Relaxed crystal structures

Zr2Co3Os (R-3m), relaxed in r2SCAN:
{"group": "R-3m", "cell": {"a": 4.945, "c": 12.555}, "sites": [["Zr", "6c", 0, 0, 0.376], ["Co", "9d", 0.5, 0, 0.5], ["Os", "3a", 0, 0, 0]]}

Zr2Fe3Co (R-3m), relaxed in r2SCAN:
{"group": "R-3m", "cell": {"a": 5.02, "c": 12.193}, "sites": [["Zr", "6c", 0, 0, 0.3747], ["Fe", "9d", 0.5, 0, 0.5], ["Co", "3a", 0, 0, 0]]}

Zr2MnFe3 (R-3m), no spin, relaxed in r2SCAN:
{"group": "R-3m", "cell": {"a": 4.972, "c": 11.45}, "sites": [["Zr", "6c", 0, 0, 0.3731], ["Fe", "9d", 0.5, 0, 0.5], ["Mn", "3a", 0, 0, 0]]}

Zr2Mn3Cu (R-3m), relaxed in r2SCAN:
{"group": "R-3m", "cell": {"a": 5.288, "c": 12.355}, "sites": [["Zr", "6c", 0, 0, 0.3732], ["Mn", "9d", 0.5, 0, 0.5], ["Cu", "3a", 0, 0, 0]]}

Zr2Mn3Si (R-3m), relaxed in r2SCAN:
{"group": "R-3m", "cell": {"a": 5.083, "c": 12.672}, "sites": [["Zr", "6c", 0, 0, 0.3759], ["Mn", "9d", 0.5, 0, 0.5], ["Si", "3a", 0, 0, 0]]}

Zr2Mn3Be (R-3m), relaxed in r2SCAN:
{"group": "R-3m", "cell": {"a": 5.156, "c": 12.299}, "sites": [["Zr", "6c", 0, 0, 0.3781], ["Mn", "9d", 0.5, 0, 0.5], ["Be", "3a", 0, 0, 0]]}

Zr2Mn3Fe (C2), relaxed in r2SCAN:
{"group": "C2", "cell": {"a": 8.919, "b": 5.067, "c": 5.146, "beta": 124.9}, "sites": [["Zr", "4c", 0.1271, 0, 0.876], ["Mn", "2a", 0, 0.4843, 0], ["Mn", "4c", 0.2473, 0.7112, 0.4962], ["Fe", "2b", 0, 0.4714, 0.5]]}

Zr2MnFe3 (Pmna), relaxed in r2SCAN:
{"group": "Pmna", "cell": {"a": 5.002, "b": 5.086, "c": 7.133}, "sites": [["Zr", "4h", 0, 0.249, 0.3754], ["Mn", "2a", 0, 0, 0], ["Fe", "2d", 0, 0.5, 0], ["Fe", "4g", 0.25, 0.7425, 0.25]]}
